Relaxed structures: F-43m ZnTe(100) on P63mc CdS(10-10)

6 cells of ZnTe(100) on 4 of CdS(10-10), with [011] along [1-210]; the film is strained by +4.8% and −3.6% in the plane and −0.6% along its normal. The learned potential PET-MAD placed the film on the substrate, for up to three pairs of terminations. DFT then relaxed up to 6 Å on each side of the interface, with the rest of the substrate held and the rest of the film rigid, and the same atoms of each slab alone.

The interface (48 Cd, 48 S, 36 Te and 36 Zn atoms), relaxed in r2SCAN+rVV10:
168
Lattice="-8.2985 0 0 -4.1492 -13.5215 0 0 0 50.4" pbc="T T F"
S -10.373 -9.503 6.501
S -6.224 -9.503 6.501
S -6.224 -2.742 6.501
S -2.075 -2.742 6.501
Cd -10.37 -7.217 7.253
Cd -6.221 -7.217 7.253
Cd -6.221 -0.456 7.253
Cd -2.071 -0.456 7.253
Cd -8.298 -10.157 7.741
Cd -4.149 -10.157 7.741
Cd -8.298 -3.396 7.741
Cd -4.149 -3.396 7.741
S -8.297 -12.747 7.889
S -4.147 -12.747 7.889
S -8.297 -5.986 7.889
S -4.147 -5.986 7.889
S -8.298 -9.345 10.206
S -4.149 -9.345 10.206
S -8.298 -2.584 10.206
S -4.149 -2.584 10.206
Cd -8.298 -6.808 10.309
Cd -4.149 -6.808 10.309
Cd -8.298 -0.048 10.309
Cd -4.149 -0.048 10.309
S -10.373 -12.679 11.433
S -6.224 -12.679 11.433
Cd -10.373 -10.138 11.433
Cd -6.224 -10.138 11.433
S -6.224 -5.918 11.433
S -2.075 -5.918 11.433
Cd -6.224 -3.378 11.433
Cd -2.075 -3.378 11.433
Cd -10.373 -13.519 13.828
Cd -6.224 -13.519 13.828
S -10.373 -9.299 13.828
S -6.224 -9.299 13.828
Cd -6.224 -6.758 13.828
Cd -2.075 -6.758 13.828
S -6.224 -2.538 13.828
S -2.075 -2.538 13.828
S -8.298 -12.679 15.026
S -4.149 -12.679 15.026
Cd -8.299 -10.138 15.026
Cd -4.149 -10.138 15.026
S -8.298 -5.918 15.026
S -4.149 -5.918 15.026
Cd -8.299 -3.378 15.026
Cd -4.149 -3.378 15.026
Cd -8.299 -13.519 17.422
Cd -4.149 -13.519 17.422
S -8.299 -9.299 17.422
S -4.149 -9.299 17.422
Cd -8.299 -6.758 17.422
Cd -4.149 -6.758 17.422
S -8.298 -2.538 17.422
S -4.149 -2.538 17.422
S -10.373 -12.679 18.62
S -6.224 -12.679 18.62
Cd -10.373 -10.138 18.62
Cd -6.224 -10.138 18.62
S -6.224 -5.918 18.62
S -2.075 -5.918 18.62
Cd -6.224 -3.378 18.62
Cd -2.075 -3.378 18.62
Cd -10.373 -13.519 21.015
Cd -6.224 -13.519 21.015
S -10.373 -9.299 21.015
S -6.224 -9.299 21.015
Cd -6.224 -6.758 21.015
Cd -2.075 -6.758 21.015
S -6.224 -2.538 21.015
S -2.075 -2.538 21.015
S -4.157 -12.576 22.064
Cd -8.303 -3.488 22.14
S -8.307 -12.622 22.178
S -4.159 -5.94 22.165
Cd -4.143 -3.413 22.168
Cd -8.279 -10.062 22.29
Cd -4.16 -10.039 22.253
S -8.304 -6.013 22.27
Cd -0.075 -0.009 24.357
S -8.303 -2.531 24.483
S -3.934 -2.536 24.525
Cd -4.354 -0.042 24.529
Cd -4.226 -6.673 24.592
S -4.109 -9.277 24.691
S -8.151 -9.326 24.8
Cd -8.47 -6.73 24.76
Cd -10.298 -10.486 25.402
Cd -6.131 -3.135 25.504
S -6.318 -12.886 25.64
S -6.303 -5.673 25.654
S -10.566 -12.898 25.757
Cd -1.931 -3.523 25.808
Cd -6.029 -10.381 25.93
S -2.246 -5.96 25.873
Zn -1.26 -0.073 27.637
Zn -5.378 -5.253 27.754
Te -5.157 -2.732 28.389
Te -1.007 -2.494 28.424
Te -9.03 -11.667 28.606
Te -4.94 -11.307 28.653
Zn -8.927 -9.21 28.681
Te -8.937 -6.771 28.745
Te -4.839 -7.473 28.759
Zn -7.136 -2.57 30.108
Zn -3.041 -2.582 30.1
Zn -11.112 -11.539 30.238
Zn -6.995 -11.557 30.291
Zn -6.882 -7.062 30.338
Zn -2.791 -7.009 30.268
Te -7.064 -0.319 31.597
Te -2.914 -0.343 31.623
Te -7.038 -9.329 31.739
Te -2.862 -9.307 31.699
Te -7.042 -4.751 31.674
Te -2.907 -4.752 31.656
Zn -9.117 -9.31 33.263
Zn -4.968 -9.31 33.263
Zn -9.117 -4.803 33.263
Zn -4.968 -4.803 33.263
Zn -4.968 -0.296 33.263
Zn -0.819 -0.296 33.263
Te -9.117 -11.563 34.694
Te -4.968 -11.563 34.694
Te -9.117 -7.056 34.694
Te -4.968 -7.056 34.694
Te -4.968 -2.549 34.694
Te -0.819 -2.549 34.694
Zn -11.192 -11.564 36.286
Zn -7.043 -11.564 36.286
Zn -7.043 -7.056 36.286
Zn -2.893 -7.056 36.286
Zn -7.043 -2.549 36.286
Zn -2.893 -2.549 36.286
Te -7.043 -9.31 37.718
Te -2.893 -9.31 37.718
Te -7.043 -4.803 37.718
Te -2.893 -4.803 37.718
Te -7.043 -0.295 37.718
Te -2.894 -0.295 37.718
Zn -9.117 -9.31 39.31
Zn -4.968 -9.31 39.31
Zn -9.117 -4.803 39.31
Zn -4.968 -4.803 39.31
Zn -4.968 -0.296 39.31
Zn -0.819 -0.296 39.31
Te -9.119 -11.584 40.74
Te -4.97 -11.544 40.739
Te -4.97 -7.077 40.74
Te -9.12 -7.037 40.739
Te -0.821 -2.569 40.74
Te -4.97 -2.529 40.739
Zn -11.195 -11.567 42.347
Zn -7.045 -11.565 42.349
Zn -7.046 -7.06 42.347
Zn -2.895 -7.058 42.349
Zn -7.045 -2.551 42.349
Zn -2.897 -2.553 42.347
Te -10.867 -9.314 43.852
Te -7.383 -9.311 43.852
Zn -4.976 -9.309 43.918
Zn -9.125 -4.802 43.918
Te -6.717 -4.806 43.852
Te -3.233 -4.804 43.852
Te -7.383 -0.297 43.852
Zn -4.976 -0.295 43.918
Te -2.568 -0.299 43.852

The strained slab of F-43m ZnTe(100) alone (36 Te and 36 Zn atoms), relaxed in r2SCAN+rVV10:
72
Lattice="-8.2985 0 0 -4.1492 -13.5215 0 0 0 28.8" pbc="T T F"
Te -9.124 -11.765 6.73
Te -4.978 -11.364 6.73
Zn -9.129 -9.31 6.719
Te -4.975 -7.258 6.729
Te -9.127 -6.856 6.73
Zn -4.982 -4.803 6.718
Te -9.124 -2.751 6.73
Te -4.978 -2.349 6.73
Zn -0.83 -0.296 6.72
Zn -11.2 -11.568 8.383
Zn -7.051 -11.566 8.386
Zn -7.051 -7.06 8.382
Zn -2.902 -7.059 8.385
Zn -7.052 -2.552 8.386
Zn -2.903 -2.554 8.382
Te -7.058 -9.312 9.835
Te -2.895 -9.313 9.834
Te -7.045 -4.808 9.834
Te -2.909 -4.805 9.835
Te -7.058 -0.298 9.834
Te -2.895 -0.3 9.834
Zn -9.126 -9.316 11.427
Zn -4.977 -9.316 11.427
Zn -9.126 -4.809 11.427
Zn -4.977 -4.809 11.427
Zn -4.977 -0.302 11.427
Zn -0.827 -0.302 11.427
Te -9.126 -11.57 12.858
Te -4.977 -11.57 12.858
Te -9.126 -7.062 12.858
Te -4.977 -7.062 12.858
Te -4.977 -2.555 12.858
Te -0.828 -2.555 12.858
Zn -11.2 -11.57 14.45
Zn -7.051 -11.57 14.45
Zn -7.051 -7.063 14.45
Zn -2.902 -7.063 14.45
Zn -7.051 -2.556 14.45
Zn -2.902 -2.556 14.45
Te -7.051 -9.316 15.882
Te -2.902 -9.316 15.882
Te -7.051 -4.809 15.882
Te -2.902 -4.809 15.882
Te -7.051 -0.302 15.882
Te -2.902 -0.302 15.882
Zn -9.126 -9.316 17.474
Zn -4.977 -9.316 17.474
Zn -9.126 -4.809 17.474
Zn -4.977 -4.809 17.474
Zn -4.977 -0.302 17.474
Zn -0.827 -0.302 17.474
Te -9.128 -11.59 18.904
Te -4.979 -11.55 18.902
Te -4.979 -7.083 18.904
Te -9.128 -7.043 18.902
Te -0.83 -2.576 18.904
Te -4.979 -2.536 18.902
Zn -11.204 -11.573 20.51
Zn -7.053 -11.572 20.513
Zn -7.055 -7.066 20.51
Zn -2.904 -7.065 20.513
Zn -7.053 -2.557 20.513
Zn -2.905 -2.559 20.51
Te -10.875 -9.32 22.016
Te -7.391 -9.317 22.016
Te -6.726 -4.813 22.016
Te -3.242 -4.81 22.016
Te -7.391 -0.303 22.016
Te -2.577 -0.306 22.016
Zn -4.984 -9.316 22.082
Zn -9.133 -4.809 22.082
Zn -4.984 -0.302 22.082

The interface (48 Cd, 48 S, 36 Te and 36 Zn atoms), relaxed in r2SCAN+rVV10:
168
Lattice="-8.2985 0 0 -4.1492 -13.5215 0 0 0 53.76" pbc="T T F"
S -10.373 -9.503 6.516
S -6.224 -9.503 6.516
S -6.224 -2.742 6.516
S -2.075 -2.742 6.516
Cd -10.37 -7.217 7.268
Cd -6.221 -7.217 7.268
Cd -6.221 -0.456 7.268
Cd -2.071 -0.456 7.268
Cd -8.298 -10.157 7.756
Cd -4.149 -10.157 7.756
Cd -8.298 -3.396 7.756
Cd -4.149 -3.396 7.756
S -8.297 -12.747 7.905
S -4.147 -12.747 7.905
S -8.297 -5.986 7.905
S -4.147 -5.986 7.905
S -8.298 -9.345 10.222
S -4.149 -9.345 10.222
S -8.298 -2.584 10.222
S -4.149 -2.584 10.222
Cd -8.298 -6.808 10.324
Cd -4.149 -6.808 10.324
Cd -8.298 -0.048 10.324
Cd -4.149 -0.048 10.324
S -10.373 -12.679 11.448
S -6.224 -12.679 11.448
Cd -10.373 -10.138 11.448
Cd -6.224 -10.138 11.448
S -6.224 -5.918 11.448
S -2.075 -5.918 11.448
Cd -6.224 -3.378 11.448
Cd -2.075 -3.378 11.448
Cd -10.373 -13.519 13.844
Cd -6.224 -13.519 13.844
S -10.373 -9.299 13.844
S -6.224 -9.299 13.844
Cd -6.224 -6.758 13.844
Cd -2.075 -6.758 13.844
S -6.224 -2.538 13.844
S -2.075 -2.538 13.844
S -8.298 -12.679 15.042
S -4.149 -12.679 15.042
Cd -8.299 -10.138 15.042
Cd -4.149 -10.138 15.042
S -8.298 -5.918 15.042
S -4.149 -5.918 15.042
Cd -8.299 -3.378 15.042
Cd -4.149 -3.378 15.042
Cd -8.299 -13.519 17.437
Cd -4.149 -13.519 17.437
S -8.299 -9.299 17.437
S -4.149 -9.299 17.437
Cd -8.299 -6.758 17.437
Cd -4.149 -6.758 17.437
S -8.298 -2.538 17.437
S -4.149 -2.538 17.437
S -10.373 -12.679 18.635
S -6.224 -12.679 18.635
Cd -10.373 -10.138 18.635
Cd -6.224 -10.138 18.635
S -6.224 -5.918 18.635
S -2.075 -5.918 18.635
Cd -6.224 -3.378 18.635
Cd -2.075 -3.378 18.635
Cd -10.373 -13.519 21.03
Cd -6.224 -13.519 21.03
S -10.373 -9.299 21.03
S -6.224 -9.299 21.03
Cd -6.224 -6.758 21.03
Cd -2.075 -6.758 21.03
S -6.224 -2.538 21.03
S -2.075 -2.538 21.03
Cd -8.297 -10.207 22.142
S -4.148 -12.703 22.244
Cd -4.151 -10.163 22.194
S -8.296 -5.935 22.203
S -4.15 -5.946 22.243
Cd -8.297 -3.403 22.161
Cd -4.151 -3.401 22.194
S -8.297 -12.738 22.262
S -8.283 -9.364 24.552
S -4.151 -9.357 24.633
Cd -8.266 -6.793 24.612
S -8.286 -2.569 24.57
S -4.15 -2.586 24.633
Cd -12.423 -13.504 24.697
Cd -8.283 -13.513 24.736
Cd -4.14 -6.765 24.69
Cd -10.349 -10.534 25.306
Cd -6.238 -10.549 25.343
Cd -6.24 -3.777 25.32
Cd -2.051 -3.772 25.28
S -6.241 -6.119 25.906
S -2.017 -6.114 25.86
S -10.364 -12.858 25.973
S -6.191 -12.886 25.97
Te -8.175 -10.944 28.517
Te -8.162 -1.692 28.471
Te -4.044 -6.24 28.578
Zn -6.621 -1.715 30.437
Zn -1.411 -1.729 30.433
Zn -9.73 -10.704 30.46
Zn -6.614 -10.725 30.458
Zn -5.598 -6.213 30.51
Zn -2.47 -6.21 30.494
Te -10.247 -12.984 31.775
Te -6.084 -12.996 31.774
Te -10.235 -8.479 31.801
Te -6.112 -8.493 31.802
Te -1.939 -3.956 31.8
Te -6.107 -3.949 31.805
Zn -8.166 -13.013 33.383
Zn -4.016 -12.975 33.394
Zn -8.172 -8.475 33.418
Zn -4.024 -8.508 33.396
Zn -8.172 -3.987 33.412
Zn -4.021 -3.953 33.398
Te -8.171 -10.738 34.824
Te -4.022 -10.738 34.824
Te -8.171 -6.231 34.824
Te -4.022 -6.231 34.824
Te -8.171 -1.723 34.824
Te -4.022 -1.723 34.824
Zn -10.246 -10.738 36.416
Zn -6.097 -10.738 36.416
Zn -6.097 -6.231 36.416
Zn -1.947 -6.231 36.416
Zn -6.097 -1.724 36.416
Zn -1.947 -1.724 36.416
Te -10.246 -12.991 37.847
Te -6.097 -12.991 37.847
Te -10.246 -8.484 37.847
Te -6.097 -8.484 37.847
Te -6.097 -3.977 37.847
Te -1.947 -3.977 37.847
Zn -8.171 -12.992 39.439
Zn -4.022 -12.992 39.439
Zn -8.171 -8.485 39.439
Zn -4.022 -8.485 39.439
Zn -8.171 -3.977 39.439
Zn -4.022 -3.977 39.439
Te -8.171 -10.738 40.871
Te -4.022 -10.738 40.871
Te -8.171 -6.231 40.871
Te -4.022 -6.231 40.871
Te -8.171 -1.723 40.871
Te -4.022 -1.723 40.871
Zn -10.22 -10.741 42.458
Zn -6.123 -10.736 42.457
Zn -6.071 -6.233 42.458
Zn -1.974 -6.229 42.457
Zn -6.123 -1.721 42.457
Zn -1.921 -1.726 42.458
Te -10.247 -12.992 43.914
Te -6.105 -12.992 43.905
Te -10.254 -8.485 43.905
Te -6.098 -8.485 43.914
Te -6.105 -3.978 43.905
Te -1.949 -3.977 43.914
Zn -4.029 -12.348 45.349
Zn -8.179 -7.84 45.349
Zn -4.029 -3.333 45.349
Zn -4.021 -9.143 45.362
Zn -8.17 -4.636 45.362
Zn -4.021 -0.129 45.362
Te -4.036 -10.75 47.257
Te -8.185 -6.242 47.257
Te -4.036 -1.735 47.257

The strained slab of F-43m ZnTe(100) alone (36 Te and 36 Zn atoms), relaxed in r2SCAN+rVV10:
72
Lattice="-8.2985 0 0 -4.1492 -13.5215 0 0 0 32" pbc="T T F"
Te -8.161 -10.743 6.622
Te -4.012 -6.236 6.623
Te -8.162 -1.729 6.622
Zn -9.708 -10.73 8.57
Zn -6.615 -10.73 8.571
Zn -5.559 -6.223 8.571
Zn -2.465 -6.223 8.572
Zn -6.615 -1.715 8.571
Zn -1.41 -1.716 8.57
Te -10.237 -12.985 9.901
Te -6.087 -12.986 9.901
Te -10.236 -8.479 9.901
Te -6.088 -8.479 9.901
Te -6.087 -3.971 9.901
Te -1.939 -3.971 9.901
Zn -8.162 -13.008 11.507
Zn -4.013 -12.971 11.509
Zn -8.162 -8.464 11.509
Zn -4.013 -8.5 11.507
Zn -8.162 -3.993 11.508
Zn -4.013 -3.956 11.509
Te -8.161 -10.735 12.929
Te -4.012 -10.735 12.929
Te -8.161 -6.228 12.929
Te -4.012 -6.228 12.929
Te -8.161 -1.721 12.929
Te -4.012 -1.721 12.929
Zn -10.235 -10.736 14.521
Zn -6.086 -10.736 14.521
Zn -6.086 -6.229 14.521
Zn -1.937 -6.229 14.521
Zn -6.086 -1.721 14.521
Zn -1.937 -1.721 14.521
Te -10.236 -12.989 15.953
Te -6.086 -12.989 15.953
Te -10.235 -8.482 15.953
Te -6.086 -8.482 15.953
Te -6.086 -3.975 15.953
Te -1.937 -3.975 15.953
Zn -8.161 -12.989 17.544
Zn -4.011 -12.989 17.544
Zn -8.161 -8.482 17.544
Zn -4.011 -8.482 17.544
Zn -8.161 -3.975 17.544
Zn -4.011 -3.975 17.544
Te -8.161 -10.735 18.976
Te -4.012 -10.735 18.976
Te -8.161 -6.228 18.976
Te -4.012 -6.228 18.976
Te -8.161 -1.721 18.976
Te -4.012 -1.721 18.976
Zn -10.209 -10.738 20.563
Zn -6.113 -10.733 20.562
Zn -6.06 -6.231 20.563
Zn -1.964 -6.226 20.562
Zn -6.113 -1.719 20.562
Zn -1.911 -1.724 20.563
Te -10.237 -12.989 22.02
Te -6.095 -12.99 22.01
Te -10.244 -8.483 22.01
Te -6.088 -8.482 22.02
Te -6.095 -3.976 22.01
Te -1.939 -3.975 22.02
Zn -4.019 -12.345 23.454
Zn -4.011 -9.141 23.468
Zn -8.168 -7.838 23.454
Zn -8.16 -4.634 23.468
Zn -4.019 -3.331 23.454
Zn -4.011 -0.126 23.468
Te -4.025 -10.747 25.363
Te -8.175 -6.24 25.363
Te -4.025 -1.733 25.363
